Relaxed point defects in Ga2O3 (Pbcn)

Each is one defect in a periodic cell, named by the atoms that it adds and removes. Nearby atoms may have rearranged, and its site needn't be the most stable one. Unless it was free, the lattice is the bulk crystal's, which may come from another functional.

One Ga vacancy (Ga31O48, charge -3), loosely relaxed in r2SCAN:
79
Lattice="0 9.9924 0 0 0 -10.2197 -7.3506 4.9962 -5.1099" pbc="T T T"
O -7.342 9.755 -14.047
O -4.804 4.444 -13.307
O -4.801 9.463 -13.307
O -6.217 11.935 -13.292
O -6.222 7.022 -13.146
Ga -4.57 6.265 -12.68
Ga -6.505 8.77 -12.591
Ga -4.497 11.256 -12.646
Ga -6.523 13.742 -12.622
O -3.693 2.734 -11.507
O -3.695 7.73 -11.498
O -7.33 10.234 -11.486
O -4.812 5.534 -10.757
O -4.807 10.528 -10.752
O -6.222 8.059 -10.668
O -6.214 13.018 -10.75
Ga -0.731 3.639 -10.353
Ga -2.828 6.257 -10.37
Ga -0.77 8.855 -10.366
Ga -2.859 11.258 -10.349
Ga -4.508 3.751 -10.072
Ga -6.527 6.228 -10.077
Ga -4.494 8.718 -10.051
Ga -6.511 11.231 -10.056
O -1.265 1.977 -9.659
O -2.53 4.448 -9.716
O -1.132 6.986 -9.695
O -2.579 9.441 -9.705
O -7.342 14.731 -8.977
O -3.685 7.236 -8.923
O -7.337 9.763 -8.928
O -3.746 12.261 -8.948
O -0.096 9.633 -8.835
O -4.803 4.462 -8.219
O -6.23 6.957 -8.206
O -4.801 9.475 -8.204
O -6.234 11.961 -8.181
Ga -0.677 1.238 -7.969
Ga -2.81 3.723 -7.834
Ga -0.826 6.225 -7.83
Ga -2.802 8.743 -7.811
Ga -4.572 6.257 -7.457
Ga -6.497 8.772 -7.495
Ga -4.504 11.262 -7.499
Ga -6.519 13.777 -7.512
O -2.48 5.519 -7.18
O -2.526 10.545 -7.157
O -1.121 3.033 -7.121
O -1.149 7.98 -7.081
O -0.011 0.234 -6.374
O -3.663 2.742 -6.394
O -7.337 5.149 -6.438
O -3.669 7.758 -6.402
O -4.612 5.494 -5.716
O -6.233 8.144 -5.715
O -4.8 10.54 -5.637
O -6.206 13.002 -5.636
Ga -2.863 6.228 -5.292
Ga -0.859 8.759 -5.263
Ga -2.82 11.254 -5.28
Ga -0.825 3.743 -5.247
Ga -4.549 3.788 -4.99
Ga -4.598 8.667 -4.974
Ga -6.53 11.225 -4.977
O -1.127 1.947 -4.562
O -2.489 4.444 -4.553
O -1.138 6.94 -4.591
O -2.548 9.459 -4.583
O -3.679 12.257 -3.852
O -3.672 7.267 -3.842
Ga -2.841 3.729 -2.711
Ga -0.87 6.232 -2.707
Ga -2.85 8.726 -2.713
Ga -0.784 1.222 -2.624
O -1.144 3.035 -2.04
O -2.58 5.536 -2.039
O -1.169 8.007 -2.05
O -2.566 10.532 -2.027
O -0.045 5.28 -1.279

One Ga vacancy (Ga31O48, charge -2, atomic moments summing to 0.9 μB), loosely relaxed in r2SCAN:
79
Lattice="0 9.9924 0 0 0 -10.2197 -7.3506 4.9962 -5.1099" pbc="T T T"
O -7.338 9.755 -14.043
O -4.814 4.452 -13.319
O -4.793 9.469 -13.304
O -6.216 11.941 -13.297
O -6.228 7.018 -13.132
Ga -4.573 6.27 -12.676
Ga -6.501 8.775 -12.589
Ga -4.498 11.263 -12.642
Ga -6.512 13.739 -12.61
O -3.692 2.738 -11.514
O -3.681 7.734 -11.5
O -7.324 10.236 -11.485
O -4.811 5.531 -10.758
O -4.796 10.532 -10.755
O -6.216 8.062 -10.659
O -6.216 13.021 -10.737
Ga -0.734 3.648 -10.351
Ga -2.841 6.24 -10.372
Ga -0.811 8.777 -10.321
Ga -2.862 11.257 -10.345
Ga -4.498 3.746 -10.073
Ga -6.519 6.236 -10.083
Ga -4.49 8.723 -10.054
Ga -6.504 11.224 -10.058
O -1.247 1.963 -9.676
O -2.53 4.439 -9.712
O -1.141 6.958 -9.687
O -2.572 9.438 -9.696
O -3.688 7.237 -8.931
O -0.081 9.643 -8.854
O -7.344 9.762 -8.928
O -3.735 12.261 -8.945
O -7.343 14.741 -8.93
O -4.805 4.46 -8.223
O -6.248 6.946 -8.185
O -4.799 9.465 -8.206
O -6.223 11.942 -8.188
Ga -0.678 1.254 -7.965
Ga -2.81 3.726 -7.827
Ga -0.827 6.219 -7.823
Ga -2.814 8.742 -7.802
Ga -4.556 6.261 -7.479
Ga -6.494 8.784 -7.492
Ga -4.489 11.247 -7.5
Ga -6.468 13.725 -7.531
O -2.485 5.523 -7.171
O -2.525 10.542 -7.156
O -1.127 3.039 -7.123
O -1.145 7.991 -7.094
O -0.011 0.224 -6.368
O -3.672 2.74 -6.395
O -3.678 7.751 -6.397
O -4.646 5.476 -5.746
O -6.243 8.154 -5.717
O -4.796 10.541 -5.636
O -6.221 13.013 -5.638
Ga -0.827 3.753 -5.256
Ga -2.872 6.232 -5.29
Ga -0.858 8.763 -5.258
Ga -2.823 11.253 -5.286
Ga -4.545 3.772 -4.984
Ga -4.602 8.673 -4.976
Ga -6.521 11.212 -4.976
O -1.125 1.952 -4.583
O -2.504 4.45 -4.56
O -1.142 6.951 -4.58
O -2.54 9.46 -4.579
O -3.689 7.266 -3.848
O -3.67 12.254 -3.846
Ga -0.815 1.274 -2.684
Ga -2.846 3.743 -2.713
Ga -0.862 6.236 -2.709
Ga -2.859 8.735 -2.719
O -1.147 3.047 -2.04
O -2.572 5.548 -2.045
O -1.15 8.047 -2.026
O -2.524 10.534 -2.019
O -0.028 0.128 -1.329
O -0.046 5.294 -1.283

One interstitial O atom (Ga32O49, charge -2), loosely relaxed in r2SCAN:
81
Lattice="0 9.9924 0 0 0 -10.2197 -7.3506 4.9962 -5.1099" pbc="T T T"
O -7.322 9.77 -14.083
O -7.305 14.75 -14.05
O -4.742 4.509 -13.287
O -6.178 6.959 -13.316
O -4.81 9.466 -13.294
O -6.18 11.979 -13.309
Ga -4.479 11.275 -12.657
Ga -6.546 8.744 -12.612
Ga -6.449 13.787 -12.613
Ga -4.48 6.312 -12.512
O -2.67 5.619 -11.89
O -3.677 2.729 -11.483
O -7.318 5.254 -11.496
O -3.702 7.831 -11.476
O -6.204 7.984 -10.817
O -4.795 10.545 -10.769
O -6.171 13.052 -10.747
O -4.848 5.534 -10.632
Ga -0.831 8.766 -10.363
Ga -2.839 11.242 -10.356
Ga -0.849 3.747 -10.339
Ga -2.849 6.245 -10.167
Ga -6.531 6.261 -10.056
Ga -4.593 8.761 -10.072
Ga -6.513 11.252 -10.084
Ga -4.473 3.727 -9.997
O -1.108 1.931 -9.706
O -1.101 6.983 -9.692
O -2.503 9.471 -9.683
O -2.551 4.374 -9.642
O -6.977 9.651 -9.088
O -3.756 7.353 -8.954
O -3.69 12.212 -8.965
O -6.217 6.953 -8.162
O -6.259 11.955 -8.2
O -4.8 4.443 -8.109
O -4.716 9.442 -8.121
Ga -0.828 1.225 -7.821
Ga -0.78 6.288 -7.831
Ga -2.819 8.733 -7.799
Ga -2.816 3.803 -7.63
Ga -4.565 11.232 -7.579
O -2.533 5.747 -7.516
Ga -4.483 6.278 -7.482
Ga -6.494 8.763 -7.499
Ga -6.541 13.737 -7.524
O -1.091 3.003 -7.196
O -1.076 8.087 -7.163
O -2.475 10.496 -7.117
O -3.814 12.51 -6.466
O -0.021 5.254 -6.411
O -3.622 7.712 -6.339
O -2.72 4.331 -5.688
O -4.855 5.564 -5.618
O -6.206 8.033 -5.633
O -4.832 10.459 -5.587
O -6.232 13.026 -5.636
Ga -0.829 8.796 -5.286
Ga -2.861 11.246 -5.287
Ga -0.913 3.852 -5.153
Ga -2.773 6.193 -5.184
Ga -4.488 3.724 -5.033
Ga -6.517 6.236 -4.951
Ga -6.502 11.209 -4.992
Ga -4.499 8.692 -4.928
O -1.068 7.018 -4.656
O -1.136 1.995 -4.576
O -2.536 9.473 -4.564
O -3.627 12.341 -3.859
O -3.625 7.247 -3.788
O -0.005 9.773 -3.832
O -1.959 4.935 -3.719
Ga -0.834 1.257 -2.698
Ga -0.979 6.191 -2.689
Ga -2.85 8.75 -2.678
Ga -2.849 3.82 -2.545
O -1.143 8.026 -2.05
O -1.102 3.028 -1.973
O -2.547 10.561 -2.042
O -0.021 0.224 -1.279
O -0.025 5.235 -1.323

One interstitial O atom (Ga32O49, charge -1, atomic moments summing to 0.9 μB), loosely relaxed in r2SCAN:
81
Lattice="0 9.9924 0 0 0 -10.2197 -7.3506 4.9962 -5.1099" pbc="T T T"
O -7.324 9.771 -14.088
O -7.322 14.755 -14.059
O -4.782 4.476 -13.28
O -6.174 6.951 -13.309
O -4.799 9.484 -13.3
O -6.188 11.976 -13.313
Ga -6.498 8.749 -12.666
Ga -4.448 6.279 -12.564
Ga -4.498 11.269 -12.633
Ga -6.481 13.776 -12.619
O -2.627 5.567 -11.889
O -3.688 2.718 -11.455
O -7.335 5.249 -11.5
O -3.688 7.798 -11.477
O -7.312 10.24 -11.546
O -6.213 8.012 -10.777
O -6.185 13.053 -10.753
O -4.832 5.537 -10.661
O -4.797 10.542 -10.746
Ga -0.854 3.765 -10.353
Ga -0.828 8.761 -10.372
Ga -2.832 11.25 -10.35
Ga -2.847 6.269 -10.204
Ga -6.513 6.226 -10.056
Ga -4.538 8.758 -10.075
Ga -6.516 11.255 -10.091
Ga -4.494 3.737 -10.005
O -1.108 1.944 -9.713
O -1.111 6.981 -9.676
O -2.523 9.463 -9.684
O -2.548 4.414 -9.609
O -7.216 9.716 -9.016
O -3.723 7.321 -8.931
O -3.671 12.233 -8.942
O -7.345 14.754 -8.936
O -6.223 6.961 -8.171
O -4.776 9.455 -8.171
O -6.235 11.947 -8.21
O -4.808 4.458 -8.133
Ga -0.824 1.22 -7.833
Ga -0.792 6.269 -7.824
Ga -2.824 8.739 -7.802
Ga -2.814 3.764 -7.707
Ga -4.509 6.276 -7.497
Ga -6.504 8.767 -7.509
Ga -4.541 11.241 -7.55
Ga -6.53 13.726 -7.522
O -2.541 5.676 -7.324
O -1.079 3.006 -7.206
O -1.098 8.07 -7.159
O -2.512 10.519 -7.134
O -3.774 2.616 -6.451
O -7.344 5.226 -6.388
O -3.654 7.743 -6.367
O -4.785 5.548 -5.613
O -6.207 8.036 -5.634
O -4.816 10.506 -5.617
O -6.224 13.031 -5.633
O -2.545 4.245 -5.433
Ga -0.741 3.732 -5.29
Ga -2.797 6.245 -5.261
Ga -0.831 8.795 -5.277
Ga -2.835 11.275 -5.275
Ga -4.49 3.722 -4.986
Ga -6.494 6.235 -4.956
Ga -6.514 11.224 -4.993
Ga -4.494 8.728 -4.944
O -1.073 7.011 -4.663
O -1.108 1.957 -4.578
O -2.534 9.49 -4.579
O -3.651 7.301 -3.811
O -3.622 12.322 -3.826
O -2.303 5.095 -3.697
Ga -0.829 1.246 -2.697
Ga -0.936 6.169 -2.744
Ga -2.833 8.743 -2.692
Ga -2.867 3.758 -2.544
O -1.131 8.01 -2.053
O -1.122 3.038 -2
O -2.538 10.548 -2.028
O -0.015 5.234 -1.317

One interstitial Ga atom (Ga33O48, charge +3), loosely relaxed in r2SCAN:
81
Lattice="0 9.9924 0 0 0 -10.2197 -7.3506 4.9962 -5.1099" pbc="T T T"
O -7.288 14.861 -14.091
O -7.3 9.793 -14.011
O -4.855 4.558 -13.355
O -4.778 9.419 -13.284
O -6.183 11.971 -13.301
O -6.137 6.947 -12.933
Ga -6.477 8.785 -12.568
Ga -4.522 11.258 -12.614
Ga -6.524 13.746 -12.622
Ga -4.362 6.215 -12.379
O -3.673 2.773 -11.514
O -7.321 10.218 -11.483
O -3.64 7.713 -11.396
O -4.8 10.538 -10.732
O -6.203 13.02 -10.75
O -4.785 5.525 -10.646
O -6.218 8.049 -10.571
Ga -0.814 8.766 -10.354
Ga -2.888 11.259 -10.352
Ga -2.78 6.3 -10.25
Ga -0.909 3.918 -10.241
Ga -6.508 6.219 -10.121
Ga -6.505 11.245 -10.073
Ga -4.516 3.719 -10.048
Ga -4.481 8.756 -10.026
O -1.165 2.035 -9.818
O -1.067 6.958 -9.69
O -2.506 9.471 -9.666
O -2.562 4.511 -9.618
O -7.252 14.747 -9.005
O -3.642 7.289 -8.878
O -3.667 12.275 -8.943
O -4.777 4.461 -8.162
O -4.769 9.494 -8.197
O -6.223 11.93 -8.172
O -6.152 7.02 -7.903
Ga -0.83 1.243 -7.819
Ga -2.837 3.751 -7.789
Ga -0.795 6.236 -7.789
Ga -2.801 8.731 -7.787
Ga -6.473 8.889 -7.679
Ga -4.421 6.257 -7.486
Ga -4.498 11.274 -7.544
Ga -6.46 13.726 -7.526
O -1.11 3.04 -7.173
O -1.087 8.036 -7.169
O -2.508 5.547 -7.104
O -2.528 10.53 -7.149
O -0.008 0.201 -6.401
O -3.658 2.707 -6.409
O -7.292 10.111 -6.365
Ga -7.259 6.814 -6.251
O -3.605 7.766 -6.308
O -4.738 5.44 -5.682
O -4.776 10.504 -5.632
O -6.198 13.031 -5.632
Ga -0.837 3.762 -5.276
Ga -0.795 8.724 -5.294
Ga -2.874 11.241 -5.349
Ga -2.763 6.248 -5.241
O -6.127 7.825 -5.24
Ga -4.448 3.648 -4.976
Ga -4.46 8.744 -4.919
Ga -6.467 11.237 -4.949
O -1.137 1.924 -4.675
O -2.531 4.425 -4.562
O -1.119 6.973 -4.587
O -2.443 9.51 -4.461
Ga -5.774 6.056 -4.289
O -0.056 4.818 -3.851
O -3.725 7.146 -3.79
O -3.633 12.231 -3.829
Ga -1.245 0.856 -3.119
Ga -2.78 3.697 -2.703
Ga -0.839 6.235 -2.682
Ga -2.896 8.64 -2.643
O -1.077 2.944 -2.097
O -2.504 5.474 -1.952
O -1.161 7.986 -2.042
O -2.655 10.478 -1.982
O -0.151 10.081 -1.431

One interstitial Ga atom (Ga33O48, charge +1), loosely relaxed in r2SCAN:
81
Lattice="0 9.9924 0 0 0 -10.2197 -7.3506 4.9962 -5.1099" pbc="T T T"
O -7.341 9.722 -14.108
O -4.783 4.533 -13.295
O -6.355 6.942 -13.258
O -4.883 9.477 -13.252
O -6.281 11.977 -13.323
Ga -6.581 8.774 -12.616
Ga -4.594 11.224 -12.585
Ga -6.467 13.771 -12.612
Ga -4.739 6.363 -12.417
O -3.698 2.695 -11.504
O -7.344 5.238 -11.469
O -3.68 7.732 -11.439
O -6.245 8.038 -10.754
O -6.146 13.081 -10.794
O -4.833 5.561 -10.689
O -4.835 10.538 -10.732
Ga -0.844 3.713 -10.392
Ga -0.869 8.752 -10.368
Ga -2.842 11.242 -10.373
Ga -2.861 6.274 -10.344
Ga -4.483 3.738 -10.067
Ga -4.549 8.745 -10.06
Ga -6.488 11.273 -10.05
Ga -6.529 6.271 -9.988
O -2.56 4.442 -9.84
O -1.149 6.946 -9.755
O -1.149 1.931 -9.673
O -2.567 9.459 -9.687
O -3.724 7.281 -8.952
O -0.047 9.694 -8.89
O -3.655 12.258 -8.95
O -7.284 14.799 -8.866
O -4.783 4.453 -8.166
O -6.218 6.97 -8.153
O -4.836 9.491 -8.228
O -6.161 11.951 -8.139
Ga -0.747 6.198 -8.015
Ga -2.918 8.774 -7.864
Ga -0.875 1.229 -7.789
Ga -2.851 3.707 -7.832
O -2.503 5.54 -7.469
Ga -4.508 6.256 -7.484
Ga -6.515 8.764 -7.524
Ga -4.491 11.253 -7.515
Ga -6.489 13.737 -7.484
O -1.158 3.053 -7.115
O -1.238 7.951 -7.081
O -2.546 10.512 -7.117
O -3.78 7.8 -6.459
O -3.682 2.683 -6.392
O -0.079 5.303 -6.388
Ga -2.131 6.707 -5.927
O -4.812 10.476 -5.654
O -4.88 5.419 -5.566
O -6.256 7.992 -5.614
O -6.261 12.973 -5.636
Ga -0.846 3.731 -5.239
Ga -0.741 8.91 -5.173
Ga -2.851 11.204 -5.216
Ga -4.585 3.534 -4.953
Ga -6.492 11.172 -5.032
Ga -6.57 6.197 -4.93
Ga -4.564 8.703 -4.948
O -1.124 1.897 -4.562
O -2.54 9.401 -4.55
O -2.579 4.056 -4.472
O -0.816 7.174 -4.471
Ga -3.315 5.78 -4.375
O -0.024 4.77 -3.852
O -3.795 12.115 -3.816
O -3.936 7.37 -3.651
Ga -0.84 1.207 -2.656
Ga -0.794 6.262 -2.694
Ga -2.865 8.741 -2.66
Ga -2.813 3.629 -2.632
O -2.555 5.548 -2.226
O -1.118 2.992 -2.005
O -1.149 8.043 -2.007
O -2.552 10.518 -2.002
O -0.015 5.202 -1.302
O -0.015 0.207 -1.24

One interstitial Ga atom (Ga33O48, charge +2, atomic moments summing to 0.9 μB), loosely relaxed in r2SCAN:
81
Lattice="0 9.9924 0 0 0 -10.2197 -7.3506 4.9962 -5.1099" pbc="T T T"
O -7.33 9.733 -14.101
O -4.764 4.559 -13.317
O -6.333 6.953 -13.278
O -4.863 9.481 -13.261
O -6.259 11.987 -13.327
Ga -6.569 8.776 -12.63
Ga -4.574 11.235 -12.594
Ga -6.473 13.774 -12.617
Ga -4.764 6.406 -12.378
O -3.717 2.713 -11.5
O -7.328 5.243 -11.483
O -3.671 7.728 -11.437
O -6.229 8.032 -10.766
O -6.201 13.064 -10.77
O -4.83 5.55 -10.68
O -4.833 10.531 -10.736
Ga -0.843 3.719 -10.382
Ga -0.867 8.751 -10.369
Ga -2.846 11.244 -10.369
Ga -2.859 6.263 -10.337
Ga -4.506 3.726 -10.055
Ga -4.533 8.746 -10.051
Ga -6.49 11.25 -10.05
Ga -6.532 6.261 -9.99
O -2.555 4.443 -9.79
O -1.148 1.936 -9.679
O -1.146 6.942 -9.748
O -2.564 9.456 -9.691
O -3.711 7.271 -8.931
O -0.035 9.701 -8.899
O -3.668 12.25 -8.948
O -7.302 14.785 -8.881
O -4.791 4.442 -8.163
O -6.221 6.962 -8.158
O -4.828 9.472 -8.203
O -6.197 11.949 -8.169
Ga -0.744 6.203 -8.003
Ga -2.911 8.776 -7.859
Ga -0.872 1.23 -7.799
Ga -2.845 3.703 -7.829
Ga -4.527 6.241 -7.493
Ga -6.52 8.754 -7.52
Ga -4.504 11.248 -7.523
Ga -6.504 13.738 -7.495
O -2.507 5.539 -7.374
O -1.144 3.052 -7.127
O -1.234 7.949 -7.078
O -2.539 10.511 -7.12
O -3.677 2.679 -6.404
O -0.078 5.307 -6.383
O -3.737 7.762 -6.417
Ga -2.174 6.708 -5.923
O -6.267 12.972 -5.652
O -4.858 5.43 -5.572
O -6.239 7.999 -5.623
O -4.806 10.497 -5.648
Ga -0.818 3.723 -5.253
Ga -0.751 8.898 -5.189
Ga -2.837 11.218 -5.235
Ga -4.595 3.529 -4.992
Ga -6.499 11.178 -5.03
Ga -6.571 6.208 -4.942
Ga -4.562 8.726 -4.944
O -1.118 1.91 -4.565
O -2.54 9.419 -4.56
O -2.545 4.146 -4.532
O -0.967 7.107 -4.508
Ga -3.416 5.732 -4.257
O -0.009 4.763 -3.855
O -3.755 12.171 -3.818
O -3.888 7.375 -3.674
Ga -0.837 1.208 -2.659
Ga -0.792 6.248 -2.681
Ga -2.847 8.748 -2.661
Ga -2.801 3.605 -2.649
O -2.558 5.529 -2.223
O -1.117 2.994 -2.005
O -1.145 8.036 -2.018
O -2.556 10.529 -2.006
O -0.018 5.198 -1.298
O -0.009 0.208 -1.246

O in place of one Ga atom (Ga31O49, charge +1, atomic moments summing to 1.7 μB), loosely relaxed in r2SCAN:
80
Lattice="0 9.9924 0 0 0 -10.2197 -7.3506 4.9962 -5.1099" pbc="T T T"
O -7.339 9.742 -14.035
O -4.835 4.465 -13.334
O -4.775 9.465 -13.291
O -6.213 11.952 -13.288
O -6.246 6.997 -13.146
Ga -4.57 6.287 -12.665
Ga -6.499 8.767 -12.588
Ga -4.502 11.259 -12.624
Ga -6.449 13.728 -12.541
O -3.686 2.744 -11.513
O -3.661 7.735 -11.522
O -4.8 5.536 -10.759
O -4.79 10.539 -10.76
O -6.219 8.082 -10.676
O -6.218 13.035 -10.704
Ga -2.852 6.237 -10.4
Ga -2.843 11.264 -10.351
Ga -0.835 3.679 -10.319
Ga -0.874 8.688 -10.342
Ga -4.491 3.742 -10.073
Ga -6.505 6.265 -10.096
Ga -4.49 8.738 -10.092
Ga -6.497 11.22 -10.068
O -1.218 1.951 -9.66
O -2.55 4.457 -9.688
O -1.141 6.914 -9.689
O -2.553 9.444 -9.697
O -3.658 7.273 -8.974
O -3.726 12.256 -8.94
O -7.348 14.78 -8.875
O -0.153 9.581 -8.797
O -4.806 4.465 -8.211
O -6.231 6.966 -8.174
O -4.806 9.458 -8.204
O -6.228 11.909 -8.176
Ga -0.738 1.296 -7.885
Ga -2.842 3.709 -7.819
Ga -0.854 6.208 -7.83
Ga -2.861 8.757 -7.805
Ga -4.492 6.283 -7.616
Ga -6.528 8.786 -7.576
Ga -6.465 13.687 -7.55
Ga -4.494 11.241 -7.509
O -1.16 3.066 -7.116
O -2.593 5.541 -7.12
O -1.167 8.016 -7.13
O -2.531 10.545 -7.145
O -0.006 0.228 -6.362
O -3.707 2.74 -6.38
O -0.02 5.261 -6.379
O -3.717 7.694 -6.389
O -7.26 5.249 -6.315
O -5.01 5.448 -5.784
O -6.233 8.224 -5.679
O -4.796 10.525 -5.626
O -6.247 13.029 -5.62
O -6.313 5.881 -5.41
Ga -0.872 3.776 -5.276
Ga -2.734 6.326 -5.267
Ga -2.817 11.248 -5.285
Ga -0.812 8.807 -5.229
Ga -4.53 3.655 -4.91
Ga -4.501 8.714 -4.931
Ga -6.51 11.201 -4.943
O -1.13 1.976 -4.595
O -2.622 4.503 -4.619
O -1.098 7.003 -4.559
O -2.534 9.45 -4.579
O -3.687 7.233 -3.871
O -0.052 4.781 -3.841
O -3.643 12.241 -3.822
Ga -0.839 1.3 -2.741
Ga -2.835 3.754 -2.694
Ga -0.835 6.237 -2.685
Ga -2.83 8.749 -2.702
O -2.547 5.551 -2.05
O -1.126 3.054 -2.031
O -1.093 8.073 -2.006
O -2.46 10.529 -2.001
O -0.007 5.224 -1.255

O in place of one Ga atom (Ga31O49, charge +3, atomic moments summing to 1.7 μB), loosely relaxed in r2SCAN:
80
Lattice="0 9.9924 0 0 0 -10.2197 -7.3506 4.9962 -5.1099" pbc="T T T"
O -7.316 9.69 -14.123
O -4.847 4.501 -13.351
O -4.772 9.456 -13.307
O -6.213 11.942 -13.303
O -6.226 7.003 -12.958
Ga -4.447 6.253 -12.625
Ga -6.501 8.879 -12.616
Ga -4.496 11.264 -12.628
Ga -6.419 13.734 -12.549
O -3.684 2.772 -11.512
O -3.648 7.724 -11.523
O -6.211 8.046 -10.752
O -4.828 10.546 -10.78
O -4.798 5.543 -10.746
O -6.222 13.061 -10.721
Ga -2.844 6.25 -10.385
Ga -2.858 11.274 -10.352
Ga -0.947 3.704 -10.344
Ga -0.865 8.71 -10.329
Ga -4.498 3.752 -10.064
Ga -6.515 6.251 -10.08
Ga -4.471 8.758 -10.119
Ga -6.519 11.248 -10.104
O -2.576 4.475 -9.667
O -1.113 6.89 -9.737
O -2.577 9.46 -9.714
O -1.218 1.961 -9.639
O -3.653 7.299 -8.99
O -3.746 12.277 -8.943
O -7.327 14.8 -8.891
O -0.207 9.56 -8.74
O -4.835 9.47 -8.236
O -6.256 11.924 -8.174
O -4.807 4.5 -8.148
O -6.228 6.997 -8.139
Ga -0.854 1.27 -7.85
Ga -0.85 6.245 -7.878
Ga -2.879 3.738 -7.8
Ga -2.87 8.795 -7.841
Ga -6.569 8.813 -7.7
Ga -4.468 6.329 -7.63
Ga -4.522 11.25 -7.516
Ga -6.474 13.724 -7.515
O -1.163 8.064 -7.2
O -1.175 3.072 -7.14
O -2.581 5.58 -7.133
O -2.569 10.564 -7.137
O -0.022 0.256 -6.359
O -3.722 2.746 -6.373
O -0.034 5.273 -6.432
O -3.669 7.767 -6.405
O -7.28 10.092 -6.404
O -4.967 5.648 -5.728
O -4.804 10.494 -5.637
O -6.236 13.04 -5.611
O -6.095 7.618 -5.45
Ga -0.947 3.788 -5.33
Ga -2.718 6.336 -5.286
Ga -2.806 11.288 -5.286
O -6.063 6.323 -5.173
Ga -0.795 8.827 -5.229
Ga -6.498 11.183 -4.974
Ga -4.544 3.65 -4.892
Ga -4.324 8.788 -4.922
O -1.125 2.005 -4.585
O -2.652 4.511 -4.633
O -1.092 7.027 -4.603
O -2.506 9.484 -4.554
O -0.085 4.79 -3.925
O -3.685 7.226 -3.874
O -3.646 12.255 -3.824
Ga -0.866 1.276 -2.723
Ga -2.818 3.738 -2.706
Ga -0.802 6.238 -2.685
Ga -2.81 8.761 -2.663
O -1.11 3.038 -2.014
O -2.507 5.53 -2.041
O -1.11 8.051 -2.015
O -2.539 10.554 -2.016
O -0.123 0.155 -1.278

O in place of one Ga atom (Ga31O49, charge -1), loosely relaxed in r2SCAN:
80
Lattice="0 9.9924 0 0 0 -10.2197 -7.3506 4.9962 -5.1099" pbc="T T T"
O -7.317 9.763 -14.044
O -4.859 4.473 -13.34
O -4.773 9.485 -13.304
O -6.218 11.97 -13.312
O -6.256 7.019 -13.114
Ga -4.571 6.29 -12.683
Ga -6.484 8.792 -12.585
Ga -4.505 11.279 -12.647
Ga -6.487 13.749 -12.582
O -3.707 2.746 -11.527
O -3.67 7.747 -11.505
O -7.308 10.259 -11.486
O -4.822 5.532 -10.764
O -4.78 10.539 -10.764
O -6.217 8.07 -10.664
O -6.231 13.044 -10.714
Ga -2.885 6.21 -10.375
Ga -0.987 8.617 -10.43
Ga -0.73 3.654 -10.335
Ga -2.856 11.277 -10.348
Ga -4.499 3.742 -10.072
Ga -6.513 6.25 -10.072
Ga -4.5 8.73 -10.065
Ga -6.491 11.229 -10.056
O -2.545 4.438 -9.717
O -1.166 6.911 -9.703
O -2.573 9.436 -9.698
O -1.292 2.012 -9.609
O -0.113 9.723 -9.007
O -3.699 7.247 -8.947
O -7.335 9.767 -8.926
O -3.759 12.265 -8.95
O -4.807 4.468 -8.226
O -6.25 6.947 -8.171
O -4.788 9.473 -8.205
O -6.231 11.929 -8.188
Ga -0.767 1.359 -7.866
Ga -2.828 3.758 -7.83
Ga -0.803 6.233 -7.828
Ga -2.832 8.762 -7.806
Ga -4.529 6.279 -7.495
Ga -6.489 8.788 -7.485
Ga -4.492 11.257 -7.507
Ga -6.452 13.697 -7.519
O -2.458 5.557 -7.199
O -1.084 8.071 -7.193
O -2.51 10.565 -7.16
O -1.142 3.096 -7.091
O -0.007 0.231 -6.392
O -3.676 2.742 -6.402
O -3.636 7.773 -6.405
O -4.55 5.479 -5.793
O -6.234 8.134 -5.714
O -6.239 13.005 -5.65
O -4.78 10.535 -5.641
Ga -2.844 6.241 -5.299
Ga -2.832 11.261 -5.275
Ga -0.824 3.772 -5.241
Ga -0.839 8.777 -5.24
Ga -4.526 3.786 -5.003
Ga -4.599 8.664 -4.988
Ga -6.496 11.199 -4.984
O -6.644 5.471 -4.934
O -1.116 1.954 -4.591
O -1.135 6.964 -4.601
O -2.52 9.474 -4.584
O -2.495 4.456 -4.548
O -3.688 7.275 -3.857
O -3.669 12.267 -3.846
O -0.004 9.77 -3.738
Ga -0.818 1.308 -2.698
Ga -2.841 3.748 -2.713
Ga -0.871 6.218 -2.718
Ga -2.865 8.748 -2.744
O -2.592 5.551 -2.051
O -1.142 8.047 -2.058
O -1.15 3.055 -2.028
O -2.473 10.532 -2.007
O -0.043 5.284 -1.279
O -0.002 0.183 -1.076
